Relaxed structures: Ni(001) on Sr-ended SrHfO3(010) (orthorhombic perovskite structure)

The metal film is strained to fit the substrate, and the learned potential PET-MAD placed it. DFT then relaxed the substrate's upper half and the film's two nearest planes, with the rest of the film rigid.

The substrate's slab alone (16 Hf, 48 O and 16 Sr atoms), relaxed in r2SCAN+rVV10:
80
Lattice="5.7537 0 0 0 23.1242 0 0 0 24.7716" pbc="T T F"
O 1.549 1.549 5.503
O 1.328 4.439 5.5
O 1.549 7.33 5.503
O 1.328 10.22 5.5
O 1.549 13.111 5.503
O 1.328 16.001 5.5
O 1.549 18.892 5.503
O 1.328 21.782 5.5
Hf 0.057 2.867 5.801
Hf 2.821 5.758 5.801
Hf 0.057 8.648 5.801
Hf 2.821 11.539 5.801
Hf 0.057 14.429 5.801
Hf 2.821 17.32 5.801
Hf 0.057 20.21 5.801
Hf 2.821 23.101 5.801
O 4.392 1.367 6.042
O 4.238 4.258 6.043
O 4.392 7.149 6.042
O 4.238 10.039 6.043
O 4.392 12.93 6.042
O 4.238 15.82 6.043
O 4.392 18.711 6.042
O 4.238 21.601 6.043
O 2.471 0.087 7.725
Sr 2.909 2.738 7.725
O 0.405 2.977 7.725
Sr 5.721 5.629 7.725
O 2.471 5.868 7.725
Sr 2.909 8.519 7.725
O 0.405 8.758 7.725
Sr 5.721 11.41 7.725
O 2.471 11.649 7.725
Sr 2.909 14.3 7.725
O 0.405 14.539 7.725
Sr 5.721 17.191 7.725
O 2.471 17.43 7.725
Sr 2.909 20.082 7.725
O 0.405 20.32 7.725
Sr 5.721 22.972 7.725
O 4.569 1.202 9.551
O 4.065 4.093 9.552
O 4.569 6.984 9.551
O 4.065 9.874 9.552
O 4.569 12.764 9.551
O 4.065 15.655 9.552
O 4.569 18.546 9.551
O 4.065 21.436 9.552
Hf 2.862 0.028 9.82
Hf 0.018 2.92 9.819
Hf 2.862 5.809 9.82
Hf 0.018 8.701 9.819
Hf 2.862 11.591 9.82
Hf 0.018 14.482 9.819
Hf 2.862 17.372 9.82
Hf 0.018 20.263 9.819
O 1.714 1.733 10.037
O 1.167 4.623 10.038
O 1.714 7.514 10.037
O 1.167 10.405 10.038
O 1.714 13.295 10.037
O 1.167 16.186 10.038
O 1.714 19.076 10.037
O 1.167 21.967 10.038
Sr 5.637 0.222 11.66
Sr 2.996 3.112 11.66
Sr 5.637 6.003 11.66
Sr 2.996 8.893 11.66
Sr 5.637 11.784 11.66
Sr 2.996 14.674 11.66
Sr 5.637 17.565 11.66
Sr 2.996 20.456 11.66
O 5.416 2.755 11.81
O 3.22 5.645 11.81
O 5.416 8.536 11.81
O 3.22 11.426 11.81
O 5.416 14.317 11.81
O 3.22 17.207 11.81
O 5.416 20.098 11.81
O 3.22 22.988 11.81

The strained film alone (88 Ni atoms), relaxed in r2SCAN+rVV10:
88
Lattice="5.7537 0 0 0 23.1242 0 0 0 24.7716" pbc="T T F"
Ni 5.105 0.459 14.028
Ni 1.705 1.51 14.028
Ni 4.058 2.561 14.029
Ni 0.658 3.612 14.028
Ni 3.012 4.663 14.028
Ni 5.366 5.714 14.028
Ni 1.966 6.765 14.028
Ni 4.32 7.816 14.028
Ni 0.92 8.867 14.028
Ni 3.274 9.919 14.028
Ni 5.628 10.97 14.028
Ni 2.228 12.021 14.028
Ni 4.581 13.072 14.028
Ni 1.182 14.123 14.028
Ni 3.535 15.174 14.028
Ni 0.135 16.225 14.029
Ni 2.489 17.276 14.028
Ni 4.843 18.327 14.028
Ni 1.443 19.378 14.029
Ni 3.797 20.43 14.028
Ni 0.397 21.481 14.028
Ni 2.751 22.532 14.028
Ni 3.404 0.984 15.69
Ni 0.004 2.035 15.69
Ni 2.358 3.086 15.69
Ni 4.712 4.137 15.69
Ni 1.312 5.189 15.69
Ni 3.666 6.24 15.69
Ni 0.266 7.291 15.69
Ni 2.62 8.342 15.69
Ni 4.973 9.393 15.69
Ni 1.573 10.444 15.69
Ni 3.927 11.495 15.69
Ni 0.527 12.546 15.69
Ni 2.881 13.597 15.69
Ni 5.235 14.648 15.69
Ni 1.835 15.7 15.69
Ni 4.189 16.751 15.69
Ni 0.789 17.802 15.69
Ni 3.143 18.853 15.69
Ni 5.497 19.904 15.69
Ni 2.097 20.955 15.69
Ni 4.45 22.006 15.69
Ni 1.051 23.057 15.69
Ni 5.103 0.458 17.444
Ni 1.703 1.509 17.444
Ni 4.057 2.56 17.444
Ni 0.657 3.611 17.444
Ni 3.011 4.662 17.444
Ni 5.365 5.713 17.444
Ni 1.965 6.764 17.444
Ni 4.319 7.815 17.444
Ni 0.919 8.866 17.444
Ni 3.273 9.918 17.444
Ni 5.626 10.969 17.444
Ni 2.226 12.02 17.444
Ni 4.58 13.071 17.444
Ni 1.18 14.122 17.444
Ni 3.534 15.173 17.444
Ni 0.134 16.224 17.444
Ni 2.488 17.275 17.444
Ni 4.842 18.326 17.444
Ni 1.442 19.377 17.444
Ni 3.796 20.429 17.444
Ni 0.396 21.48 17.444
Ni 2.749 22.531 17.444
Ni 3.403 0.983 19.177
Ni 0.003 2.034 19.177
Ni 2.357 3.085 19.177
Ni 4.711 4.136 19.177
Ni 1.311 5.188 19.177
Ni 3.665 6.239 19.177
Ni 0.265 7.29 19.177
Ni 2.619 8.341 19.177
Ni 4.973 9.392 19.177
Ni 1.573 10.443 19.177
Ni 3.926 11.494 19.177
Ni 0.526 12.545 19.177
Ni 2.88 13.596 19.177
Ni 5.234 14.647 19.177
Ni 1.834 15.698 19.177
Ni 4.188 16.75 19.177
Ni 0.788 17.801 19.177
Ni 3.142 18.852 19.177
Ni 5.496 19.903 19.177
Ni 2.096 20.954 19.177
Ni 4.449 22.005 19.177
Ni 1.05 23.056 19.177
